Relaxed structures from a DFT study of F on O's site next to interstitial H in Al2O3 (R-3c)

They can include metastable forms and reference structures, such as a clean host or a free molecule. Learned potentials proposed many of the starting structures, and made any amorphous part.

A periodic cell (Al76FHO113, charge +2), relaxed in DD-r2SCAN (32.2% exact exchange):
191
Lattice="4.7188 10.8976 -4.2966 7.0782 -9.5354 -4.2966 -11.797 -1.3622 -4.2966" pbc="T T T"
O -0.721 -1.474 -11.816
O 1.641 0.102 -11.819
O -0.918 1.368 -11.826
Al 0.002 -0.006 -10.989
Al -0.013 -2.725 -10.492
Al -2.361 1.349 -10.518
Al 2.366 1.35 -10.506
O -1.638 -5.339 -9.664
O -3.804 -4.088 -9.667
O 0.926 -4.096 -9.664
O 3.097 -2.86 -9.658
O -1.639 -2.838 -9.664
O 0.727 -1.262 -9.666
O -3.993 -1.242 -9.67
O 5.456 -1.232 -9.665
O -1.441 0 -9.672
O 3.278 -0.015 -9.673
O 0.732 1.233 -9.68
O 5.436 1.258 -9.665
O -1.621 2.836 -9.687
O 3.064 2.831 -9.661
O -3.815 4.07 -9.681
O -1.65 5.353 -9.681
O -3.982 1.279 -9.643
O 0.879 4.086 -9.64
Al -4.77 2.73 -8.855
Al 0.018 2.674 -8.857
Al -2.323 6.86 -8.86
Al -4.713 -5.448 -8.834
Al 0.004 -5.441 -8.82
Al -2.356 -1.366 -8.837
Al 2.361 -1.374 -8.822
Al 7.088 -1.341 -8.821
Al 4.7 2.719 -8.823
Al -2.363 4.084 -8.554
Al -2.358 -4.089 -8.354
Al -4.714 -0.004 -8.362
Al 0.01 -0.024 -8.364
Al 4.717 0.001 -8.351
Al 9.44 0.006 -8.351
Al 2.356 4.091 -8.358
Al -4.722 8.165 -8.355
Al -4.71 -8.172 -8.336
Al 2.441 -4.091 -8.3
O -0.915 -9.542 -7.521
O -3.083 -8.288 -7.512
O -5.439 -6.702 -7.527
O -0.722 -6.701 -7.513
O -3.275 -5.456 -7.515
O 1.463 -5.462 -7.516
O -5.442 -4.198 -7.515
O -0.718 -4.199 -7.516
O -3.08 -2.614 -7.52
O 1.647 -2.617 -7.513
O 6.354 -2.628 -7.531
O -5.628 -1.355 -7.525
O -0.912 -1.364 -7.518
O 3.808 -1.359 -7.518
O 8.522 -1.36 -7.519
O -3.079 -0.11 -7.525
O 1.639 -0.111 -7.52
O 6.354 -0.112 -7.516
O -5.42 1.486 -7.518
O -0.707 1.474 -7.54
O 3.99 1.473 -7.52
O 8.71 1.48 -7.518
O 1.418 2.737 -7.514
O 6.158 2.726 -7.507
O -5.439 3.962 -7.521
O 3.982 3.974 -7.515
O 8.714 3.974 -7.531
O -7.804 5.558 -7.512
O 1.635 5.561 -7.524
O -5.631 6.806 -7.515
O -0.925 6.824 -7.544
O -3.079 8.029 -7.514
O 3.983 -4.179 -7.398
O -3.171 2.812 -7.417
O -0.855 4.017 -7.414
O -3.052 5.405 -7.386
Al -7.08 -6.808 -6.775
Al -2.357 -6.817 -6.683
Al -4.716 -2.718 -6.694
Al 0.011 -2.725 -6.684
Al 4.717 -2.717 -6.676
Al 9.429 -2.728 -6.682
Al -2.323 1.302 -6.693
Al 2.369 1.347 -6.683
Al -7.097 1.357 -6.682
Al 7.072 1.36 -6.685
Al 4.705 5.448 -6.681
Al -4.79 5.455 -6.659
Al 0.036 5.513 -6.701
Al -2.355 9.549 -6.681
Al 2.266 -6.84 -6.607
Al 2.356 -9.541 -6.205
Al -4.709 -5.439 -6.215
Al -0.021 -5.436 -6.2
Al 4.635 -5.391 -6.193
Al -7.075 -1.351 -6.216
Al -2.354 -1.383 -6.208
Al 2.366 -1.366 -6.198
Al 7.082 -1.361 -6.203
Al -9.437 2.728 -6.2
Al -4.78 2.679 -6.206
Al 0.064 2.688 -6.194
Al 4.705 2.722 -6.206
Al 2.378 6.83 -6.206
Al 7.062 6.816 -6.208
Al -2.356 6.88 -6.187
Al -2.337 4.097 -6.06
O 3.064 -8.061 -5.369
O 0.881 -6.809 -5.351
O 5.609 -6.786 -5.426
O -1.654 -5.562 -5.37
O 7.801 -5.576 -5.366
O -3.998 -3.971 -5.37
O 0.718 -3.977 -5.364
O 5.458 -3.985 -5.365
O -6.152 -2.701 -5.38
O -1.442 -2.727 -5.368
O -8.707 -1.485 -5.366
O -3.988 -1.463 -5.372
O 0.727 -1.478 -5.366
O 5.448 -1.473 -5.371
O -6.351 0.12 -5.377
O -1.624 0.107 -5.377
O 3.089 0.112 -5.369
O 0.926 1.342 -5.367
O -8.533 1.354 -5.37
O -3.791 1.371 -5.369
O 5.637 1.372 -5.368
O -6.375 2.611 -5.368
O -1.603 2.606 -5.4
O 3.068 2.616 -5.372
O -3.987 4.128 -5.358
O 0.703 4.202 -5.363
O 5.417 4.196 -5.369
O -1.429 5.484 -5.406
O 3.261 5.454 -5.367
O 0.726 6.719 -5.384
O 5.437 6.696 -5.359
O 3.085 8.294 -5.369
O 0.918 9.544 -5.37
O 3.045 -5.573 -5.339
O -8.697 -4.006 -5.338
O 3.272 -2.704 -5.334
Al 4.713 -8.165 -4.553
Al -2.36 -4.081 -4.537
Al 2.348 -4.073 -4.529
Al -9.433 -0.013 -4.529
Al -4.718 0.004 -4.531
Al 0.016 -0.016 -4.528
Al 4.726 0.001 -4.538
Al 2.352 4.09 -4.528
Al 4.714 8.171 -4.528
Al -4.702 -2.704 -4.07
Al -0.002 -2.725 -4.055
Al 4.719 -2.714 -4.059
Al -2.334 1.348 -4.084
Al -7.089 1.361 -4.058
Al 2.366 1.358 -4.058
Al -0.005 5.484 -4.112
Al 4.699 5.454 -4.057
Al 2.341 -6.809 -4.028
H -3.367 3.363 -3.956
O 1.627 -5.336 -3.204
O -0.918 -4.086 -3.219
O 3.799 -4.083 -3.227
O -3.08 -2.83 -3.222
O 1.633 -2.833 -3.206
O -5.44 -1.248 -3.224
O -0.723 -1.245 -3.221
O 4.002 -1.248 -3.211
O -3.268 0.014 -3.226
O 1.445 0.002 -3.213
O -5.456 1.249 -3.219
O -0.723 1.274 -3.232
O 3.999 1.256 -3.224
O -3.141 2.805 -3.192
O 1.626 2.828 -3.219
F -0.796 4.088 -3.162
O 3.795 4.086 -3.22
O 1.612 5.336 -3.227
Al -2.363 -1.354 -2.385
Al 2.367 -1.359 -2.386
Al 0.046 2.658 -2.322
Al 0.001 -0.029 -1.903
O 0.924 -1.375 -1.07
O -1.636 -0.102 -1.077
O 0.714 1.453 -1.06

A periodic cell (Al76FHO113), relaxed in DD-r2SCAN (32.2% exact exchange):
191
Lattice="4.7188 10.8976 -4.2966 7.0782 -9.5354 -4.2966 -11.797 -1.3622 -4.2966" pbc="T T T"
O -0.722 -1.481 -11.807
O 1.636 0.106 -11.816
O -0.911 1.357 -11.816
Al 0 -0.003 -10.979
Al 0.011 -2.732 -10.486
Al -2.355 1.362 -10.506
Al 2.357 1.37 -10.511
O -1.638 -5.35 -9.671
O -3.794 -4.086 -9.664
O 3.085 -2.797 -9.675
O -3.987 -1.253 -9.666
O 0.723 -1.241 -9.671
O 5.443 -1.248 -9.664
O -1.446 -0.001 -9.665
O 3.278 0.019 -9.673
O -3.993 1.249 -9.677
O 0.721 1.258 -9.67
O 5.442 1.256 -9.667
O -1.637 2.834 -9.664
O 3.085 2.846 -9.675
O -3.807 4.084 -9.663
O 0.91 4.087 -9.67
O -1.637 5.335 -9.665
O 0.934 -4.11 -9.615
O -1.619 -2.847 -9.647
Al -0.007 -5.53 -8.887
Al -4.712 -5.446 -8.831
Al -2.353 -1.366 -8.827
Al 7.08 -1.363 -8.827
Al 2.356 -1.305 -8.83
Al -4.72 2.715 -8.835
Al -0.002 2.728 -8.83
Al 4.727 2.74 -8.847
Al -2.361 6.807 -8.832
Al -4.723 -8.176 -8.357
Al 2.428 -3.96 -8.38
Al -4.714 -0.008 -8.366
Al -0.004 0.011 -8.354
Al 4.73 0.015 -8.356
Al 9.442 -0.002 -8.351
Al -2.362 4.083 -8.354
Al 2.351 4.094 -8.354
Al -4.72 8.167 -8.35
Al -2.333 -4.095 -8.349
H 1.407 -6.244 -8.064
O -0.92 -9.54 -7.525
O -3.088 -8.287 -7.52
O -5.439 -6.7 -7.518
O -0.73 -6.7 -7.525
O -3.263 -5.446 -7.518
O -5.436 -4.198 -7.519
O -0.65 -4.229 -7.503
O 4.058 -4.158 -7.546
O -3.069 -2.624 -7.517
O 6.37 -2.605 -7.515
O 1.633 -2.511 -7.541
O -5.631 -1.369 -7.529
O -0.913 -1.357 -7.516
O 8.534 -1.362 -7.511
O 3.816 -1.338 -7.517
O -3.083 -0.113 -7.517
O 1.638 -0.065 -7.527
O 6.364 -0.104 -7.521
O -5.438 1.458 -7.547
O -0.729 1.477 -7.516
O 4.001 1.489 -7.526
O 8.716 1.471 -7.523
O -3.279 2.724 -7.513
O 1.442 2.736 -7.52
O 6.168 2.742 -7.543
O -5.445 3.972 -7.517
O -0.727 3.976 -7.517
O 4.002 3.99 -7.538
O 8.725 3.966 -7.507
O -7.793 5.548 -7.501
O -3.083 5.556 -7.514
O 1.629 5.56 -7.514
O -5.633 6.801 -7.501
O -0.917 6.804 -7.52
O -3.082 8.062 -7.518
F 1.78 -4.797 -6.983
Al -7.078 -6.811 -6.681
Al -2.368 -6.818 -6.689
Al 2.327 -6.846 -6.745
Al -4.715 -2.727 -6.686
Al 0.013 -2.696 -6.662
Al 4.735 -2.705 -6.679
Al 9.437 -2.73 -6.68
Al -7.087 1.34 -6.722
Al -2.366 1.363 -6.679
Al 2.363 1.383 -6.686
Al 7.081 1.372 -6.693
Al -4.712 5.436 -6.687
Al -0.003 5.446 -6.679
Al 4.718 5.455 -6.68
Al -2.359 9.537 -6.687
Al 2.36 -9.555 -6.208
Al -4.721 -5.449 -6.206
Al 4.719 -5.443 -6.194
Al -7.08 -1.377 -6.212
Al -2.364 -1.358 -6.205
Al 7.09 -1.359 -6.204
Al 2.361 -1.341 -6.21
Al -9.445 2.708 -6.217
Al -4.732 2.718 -6.207
Al -0.008 2.726 -6.205
Al 4.721 2.729 -6.22
Al -2.35 6.82 -6.211
Al 2.357 6.81 -6.198
Al 7.078 6.813 -6.202
Al -0.057 -5.397 -6.142
O -6.42 2.553 -5.493
O 3.074 -8.067 -5.384
O 0.919 -6.767 -5.433
O 5.636 -6.816 -5.371
O 7.8 -5.561 -5.37
O -1.663 -5.547 -5.358
O -8.718 -3.979 -5.358
O -3.999 -3.979 -5.368
O 5.449 -3.968 -5.366
O -6.167 -2.736 -5.377
O -1.461 -2.712 -5.368
O 3.266 -2.723 -5.378
O -8.717 -1.48 -5.374
O -4 -1.479 -5.376
O 0.722 -1.452 -5.367
O 5.446 -1.47 -5.372
O -6.361 0.083 -5.382
O -1.644 0.116 -5.37
O 3.082 0.119 -5.374
O -8.543 1.343 -5.379
O -3.821 1.363 -5.363
O 0.909 1.37 -5.368
O 5.635 1.362 -5.387
O -1.646 2.617 -5.367
O 3.081 2.619 -5.383
O -4 4.214 -5.357
O 0.719 4.197 -5.37
O 5.44 4.196 -5.377
O 3.271 5.448 -5.37
O -1.441 5.453 -5.375
O 0.723 6.702 -5.366
O 5.44 6.699 -5.362
O 3.082 8.281 -5.361
O 0.917 9.53 -5.367
O 3.141 -5.576 -5.293
O 0.654 -3.937 -5.266
Al 4.715 -8.175 -4.539
Al -2.372 -4.069 -4.517
Al 2.356 -4.084 -4.529
Al -9.444 -0.009 -4.539
Al -4.729 -0.022 -4.534
Al -0.007 0.009 -4.532
Al 4.72 0.001 -4.541
Al -2.355 4.095 -4.53
Al 2.355 4.085 -4.539
Al 4.717 8.169 -4.523
Al 2.388 -6.796 -4.071
Al -4.725 -2.737 -4.061
Al 4.72 -2.728 -4.057
Al -7.079 1.343 -4.077
Al -2.37 1.364 -4.056
Al 2.351 1.358 -4.065
Al -0.001 5.449 -4.055
Al 4.714 5.44 -4.061
Al -0.007 -2.715 -4.028
O 1.635 -5.338 -3.218
O -0.931 -4.078 -3.198
O 3.807 -4.077 -3.207
O -3.089 -2.834 -3.218
O 1.638 -2.827 -3.203
O -5.441 -1.288 -3.219
O 3.995 -1.256 -3.225
O -0.728 -1.248 -3.213
O -3.27 -0.009 -3.224
O 1.441 0.001 -3.219
O -5.455 1.155 -3.217
O 3.991 1.24 -3.238
O -0.732 1.252 -3.222
O 1.629 2.829 -3.227
O -3.096 2.85 -3.219
O -0.91 4.082 -3.221
O 3.787 4.074 -3.248
O 1.634 5.337 -3.221
Al -2.362 -1.364 -2.38
Al 2.359 -1.36 -2.38
Al -0.005 2.72 -2.386
Al -0.003 -0.003 -1.906
O 0.91 -1.365 -1.063
O -1.638 -0.113 -1.071
O 0.718 1.467 -1.074

A periodic cell (Al76FHO113, charge -2), relaxed in DD-r2SCAN (32.2% exact exchange):
191
Lattice="4.7188 10.8976 -4.2966 7.0782 -9.5354 -4.2966 -11.797 -1.3622 -4.2966" pbc="T T T"
O -0.731 -1.475 -11.818
O 1.652 0.08 -11.793
O -0.91 1.356 -11.815
Al 0.004 -0.009 -10.974
Al -0.02 -2.724 -10.507
Al -2.358 1.363 -10.513
Al 2.362 1.359 -10.48
O -1.64 -5.348 -9.674
O 0.878 -4.088 -9.669
O -1.635 -2.831 -9.669
O 3.046 -2.808 -9.696
O -3.993 -1.241 -9.67
O 0.709 -1.246 -9.67
O 5.429 -1.245 -9.667
O -1.453 0.002 -9.669
O 3.271 0.008 -9.654
O 0.711 1.247 -9.667
O -3.989 1.26 -9.672
O 5.444 1.256 -9.662
O -1.633 2.832 -9.68
O 3.091 2.836 -9.664
O -3.802 4.079 -9.67
O 0.911 4.088 -9.693
O -1.632 5.335 -9.69
O -3.786 -4.034 -9.649
Al -4.751 -5.501 -9.003
Al 7.082 -1.434 -8.851
Al -0.023 -5.465 -8.83
Al -2.361 -1.366 -8.832
Al 2.348 -1.348 -8.828
Al -4.71 2.728 -8.825
Al 0.001 2.74 -8.824
Al 4.717 2.727 -8.825
Al -2.341 6.803 -8.832
Al -2.384 -4.09 -8.364
Al 2.253 -4.049 -8.364
Al -4.708 0.002 -8.357
Al -0.013 0.015 -8.352
Al 9.42 -0.006 -8.36
Al -2.346 4.094 -8.354
Al 2.349 4.096 -8.353
Al -4.691 -8.187 -8.305
Al 4.727 -0.001 -8.346
Al -4.714 8.153 -8.348
O -5.448 -6.704 -7.552
O 1.455 2.699 -7.569
O 1.647 5.583 -7.56
O -0.896 -9.553 -7.504
O -3.064 -8.333 -7.471
O -0.733 -6.713 -7.521
O -3.273 -5.462 -7.539
O 1.398 -5.454 -7.523
O -5.443 -4.189 -7.523
O -0.745 -4.196 -7.522
O 3.738 -4.066 -7.459
O -3.078 -2.603 -7.518
O 1.561 -2.563 -7.538
O 6.29 -2.543 -7.505
O -5.61 -1.367 -7.522
O 8.516 -1.374 -7.524
O -0.929 -1.347 -7.519
O 3.768 -1.33 -7.511
O -3.08 -0.097 -7.516
O 1.619 -0.085 -7.511
O 6.357 -0.087 -7.516
O -5.425 1.472 -7.519
O -0.731 1.477 -7.513
O 4.003 1.477 -7.515
O 8.718 1.478 -7.52
O -3.273 2.733 -7.52
O 6.17 2.735 -7.52
O -5.439 3.979 -7.519
O -0.722 3.98 -7.536
O 3.996 3.978 -7.52
O 8.728 3.982 -7.535
O -7.81 5.553 -7.523
O -3.1 5.563 -7.545
O -5.646 6.801 -7.517
O -0.917 6.813 -7.539
O -3.081 8.065 -7.519
Al -7.076 -6.804 -6.69
Al -2.365 -6.814 -6.684
Al 2.347 -6.801 -6.68
Al 9.413 -2.757 -6.705
Al -4.712 -2.733 -6.689
Al -0.035 -2.716 -6.682
Al 4.633 -2.707 -6.654
Al -7.051 1.348 -6.678
Al -2.359 1.381 -6.665
Al 2.356 1.387 -6.68
Al 7.082 1.371 -6.687
Al 4.717 5.448 -6.682
Al -4.718 5.451 -6.684
Al -2.349 9.527 -6.671
Al 0.018 5.464 -6.578
Al -4.714 -5.441 -6.27
Al 4.711 -5.38 -6.295
H 6.952 -4.404 -6.296
Al 2.363 -9.537 -6.199
Al -0.009 -5.448 -6.212
Al -7.062 -1.368 -6.203
Al -2.366 -1.349 -6.206
Al 2.318 -1.333 -6.205
Al 7.056 -1.348 -6.216
Al -9.373 2.676 -6.207
Al -4.71 2.735 -6.198
Al -0.008 2.749 -6.196
Al 4.722 2.729 -6.204
Al -2.366 6.814 -6.219
Al 2.356 6.806 -6.22
Al 7.078 6.804 -6.207
O 0.841 4.18 -5.552
O 0.75 6.762 -5.453
O 3.086 -8.064 -5.365
O 0.906 -6.812 -5.373
O 5.691 -6.803 -5.417
O -1.635 -5.56 -5.381
O 3.069 -5.564 -5.372
O -8.709 -3.983 -5.365
O -3.994 -3.974 -5.395
O 0.716 -3.972 -5.378
O -6.159 -2.724 -5.372
O -1.452 -2.725 -5.381
O -8.7 -1.487 -5.362
O -3.993 -1.469 -5.372
O 0.694 -1.461 -5.367
O 5.426 -1.449 -5.362
O -6.325 0.096 -5.367
O -1.637 0.114 -5.36
O 3.087 0.121 -5.366
O -3.81 1.361 -5.372
O 0.916 1.372 -5.353
O 5.643 1.372 -5.368
O -6.341 2.61 -5.362
O -1.666 2.625 -5.369
O 3.1 2.614 -5.371
O -4.028 4.222 -5.369
O 5.456 4.194 -5.374
O -1.482 5.466 -5.432
O 3.298 5.451 -5.377
O 5.45 6.694 -5.366
O 3.087 8.281 -5.375
O 0.908 9.532 -5.369
O 7.967 -5.76 -5.255
O 5.254 -3.927 -5.268
O 3.2 -2.651 -5.328
O -8.458 1.327 -5.331
Al 4.737 -8.154 -4.56
Al 2.324 4.105 -4.556
Al -2.369 -4.091 -4.542
Al 2.361 -4.078 -4.544
Al -9.404 -0.029 -4.505
Al -4.701 -0.001 -4.526
Al -0.001 0.006 -4.518
Al 4.736 0.003 -4.531
Al -2.407 4.195 -4.487
Al 4.709 8.153 -4.529
Al 2.366 -6.803 -4.068
Al -4.716 -2.735 -4.06
Al -0.001 -2.734 -4.062
Al -7.066 1.349 -4.05
Al 2.408 1.331 -4.058
Al 4.72 5.438 -4.061
Al 4.705 -2.714 -4.025
Al -2.344 1.395 -4.046
F -0.14 3.443 -3.655
Al -0.303 5.242 -3.515
O -3.067 -2.815 -3.261
O 1.63 -5.343 -3.225
O -0.905 -4.09 -3.229
O 3.775 -4.079 -3.192
O 1.624 -2.841 -3.211
O -5.433 -1.256 -3.217
O -0.726 -1.291 -3.21
O 4.003 -1.249 -3.2
O -3.269 0.006 -3.22
O 1.462 -0.037 -3.224
O -5.445 1.246 -3.21
O -0.713 1.159 -3.174
O 4.05 1.226 -3.222
O -3.135 2.818 -3.228
O 3.858 4.085 -3.209
O 1.66 5.283 -3.246
O 1.851 2.706 -3.1
Al -2.374 -1.372 -2.389
Al 2.371 -1.379 -2.378
Al 0.173 2.526 -2.266
Al -0.01 -0.091 -1.903
O 0.922 -1.401 -1.064
O -1.644 -0.126 -1.064
O 0.744 1.335 -1.016

A periodic cell (Al76FHO113, charge +2), relaxed in r2SCAN:
191
Lattice="4.7594 10.9914 -4.332 7.1392 -9.6175 -4.332 -11.8986 -1.3739 -4.332" pbc="T T T"
O -0.727 -1.486 -11.913
O 1.655 0.103 -11.916
O -0.926 1.381 -11.924
Al 0.002 -0.006 -11.081
Al -0.013 -2.748 -10.576
Al -2.381 1.361 -10.602
Al 2.386 1.361 -10.591
O -4.028 -1.252 -9.75
O -1.453 0 -9.753
O 3.306 -0.015 -9.753
O 0.738 1.243 -9.76
O -1.635 2.86 -9.766
O -3.848 4.105 -9.76
O -1.664 5.399 -9.759
O -1.652 -5.385 -9.744
O -3.837 -4.123 -9.746
O 0.934 -4.131 -9.744
O -1.654 -2.862 -9.744
O 3.123 -2.886 -9.736
O 0.733 -1.274 -9.745
O 5.503 -1.243 -9.745
O -4.016 1.291 -9.722
O 5.483 1.268 -9.744
O 3.09 2.855 -9.741
O 0.886 4.121 -9.718
Al -4.754 -5.495 -8.909
Al 0.004 -5.488 -8.894
Al -2.377 -1.377 -8.912
Al 2.381 -1.386 -8.896
Al 7.149 -1.352 -8.896
Al 0.018 2.695 -8.933
Al 4.741 2.742 -8.898
Al -4.812 2.753 -8.93
Al -2.341 6.921 -8.936
Al -2.384 4.119 -8.623
Al -4.75 -8.243 -8.402
Al -2.378 -4.124 -8.42
Al 2.464 -4.126 -8.365
Al -4.754 -0.004 -8.429
Al 0.011 -0.025 -8.431
Al 4.757 0.001 -8.418
Al 9.521 0.007 -8.418
Al 2.376 4.126 -8.425
Al -4.762 8.235 -8.422
O -0.924 -9.624 -7.583
O -3.109 -8.36 -7.574
O -5.486 -6.76 -7.588
O -0.729 -6.759 -7.575
O -3.304 -5.503 -7.576
O 1.475 -5.508 -7.578
O -5.489 -4.234 -7.577
O -0.724 -4.235 -7.577
O 6.409 -2.651 -7.593
O -3.107 -2.636 -7.582
O 1.662 -2.64 -7.575
O -5.677 -1.366 -7.587
O -0.92 -1.376 -7.58
O 3.841 -1.371 -7.58
O 8.595 -1.371 -7.581
O -3.105 -0.111 -7.587
O 1.653 -0.113 -7.582
O 6.409 -0.113 -7.578
O -5.467 1.498 -7.58
O -0.712 1.486 -7.603
O 4.025 1.486 -7.582
O 8.785 1.494 -7.58
O 6.211 2.75 -7.569
O 1.43 2.76 -7.576
O -5.486 3.995 -7.582
O 4.016 4.008 -7.576
O 8.789 4.008 -7.593
O -7.872 5.607 -7.573
O 1.649 5.61 -7.586
O -5.68 6.865 -7.577
O -0.933 6.884 -7.607
O -3.105 8.098 -7.576
O 4.018 -4.215 -7.458
O -3.198 2.833 -7.479
O -0.861 4.053 -7.475
O -3.08 5.451 -7.444
Al -7.142 -6.866 -6.834
Al -4.757 -2.741 -6.751
Al -2.341 1.313 -6.751
Al 0.036 5.562 -6.759
Al -2.377 -6.876 -6.741
Al 2.284 -6.899 -6.664
Al 9.511 -2.751 -6.739
Al 0.011 -2.748 -6.74
Al 4.759 -2.74 -6.733
Al -7.159 1.369 -6.739
Al 2.39 1.358 -6.74
Al 7.133 1.371 -6.742
Al -4.833 5.502 -6.715
Al 4.745 5.494 -6.738
Al -2.375 9.632 -6.738
Al 2.376 -9.623 -6.254
Al -4.75 -5.486 -6.263
Al -7.136 -1.362 -6.265
Al -2.374 -1.395 -6.257
Al 7.143 -1.373 -6.252
Al -4.821 2.7 -6.255
Al 4.746 2.746 -6.255
Al 2.399 6.889 -6.255
Al 7.122 6.875 -6.257
Al -0.022 -5.483 -6.249
Al 4.673 -5.436 -6.243
Al 2.386 -1.378 -6.247
Al 0.066 2.712 -6.243
Al -9.518 2.751 -6.249
Al -2.377 6.939 -6.236
Al -2.356 4.133 -6.104
O 5.657 -6.844 -5.472
O 3.09 -8.13 -5.413
O 0.888 -6.867 -5.396
O -1.668 -5.61 -5.414
O 3.071 -5.621 -5.382
O 7.868 -5.624 -5.41
O -8.771 -4.041 -5.381
O -4.032 -4.005 -5.415
O 0.724 -4.011 -5.408
O 5.505 -4.019 -5.41
O -1.454 -2.75 -5.412
O -6.204 -2.723 -5.426
O 3.3 -2.727 -5.376
O -8.783 -1.498 -5.41
O -4.022 -1.476 -5.416
O 0.733 -1.49 -5.41
O 5.495 -1.486 -5.415
O -6.406 0.121 -5.422
O -1.637 0.108 -5.422
O 3.116 0.113 -5.413
O -8.606 1.365 -5.414
O -3.823 1.382 -5.413
O 0.934 1.354 -5.411
O 5.685 1.384 -5.412
O -6.43 2.633 -5.412
O -1.615 2.628 -5.444
O 3.094 2.638 -5.416
O -4.02 4.16 -5.397
O 0.71 4.239 -5.407
O 5.464 4.232 -5.414
O -1.441 5.533 -5.449
O 3.289 5.501 -5.411
O 0.732 6.777 -5.429
O 5.483 6.754 -5.402
O 3.112 8.366 -5.413
O 0.926 9.627 -5.415
Al 4.754 -8.234 -4.593
Al -2.38 -4.117 -4.577
Al 2.368 -4.108 -4.567
Al -9.514 -0.014 -4.569
Al -4.758 0.004 -4.57
Al 0.016 -0.016 -4.568
Al 4.767 0.001 -4.578
Al 2.373 4.125 -4.567
Al 4.755 8.241 -4.568
Al 2.361 -6.867 -4.059
Al -4.742 -2.726 -4.102
Al -0.002 -2.749 -4.086
Al 4.76 -2.737 -4.091
Al -7.15 1.372 -4.09
Al -2.354 1.36 -4.117
Al 2.387 1.37 -4.089
Al -0.004 5.533 -4.146
Al 4.739 5.501 -4.088
H -3.399 3.394 -3.993
O 3.832 -4.118 -3.254
O -5.487 -1.259 -3.25
O -3.296 0.014 -3.252
O -0.73 1.285 -3.259
O 4.033 1.266 -3.251
O 1.626 5.382 -3.254
O 1.641 -5.382 -3.23
O -0.926 -4.121 -3.245
O -3.106 -2.854 -3.248
O 1.648 -2.858 -3.232
O -0.729 -1.255 -3.247
O 4.037 -1.258 -3.237
O 1.457 0.002 -3.24
O -5.503 1.259 -3.245
O -3.169 2.83 -3.218
O 1.64 2.852 -3.245
F -0.805 4.122 -3.192
O 3.828 4.121 -3.247
Al -2.384 -1.365 -2.407
Al 2.387 -1.37 -2.408
Al 0.046 2.68 -2.342
Al 0 -0.03 -1.917
O 0.932 -1.387 -1.078
O -1.651 -0.103 -1.086
O 0.72 1.465 -1.069
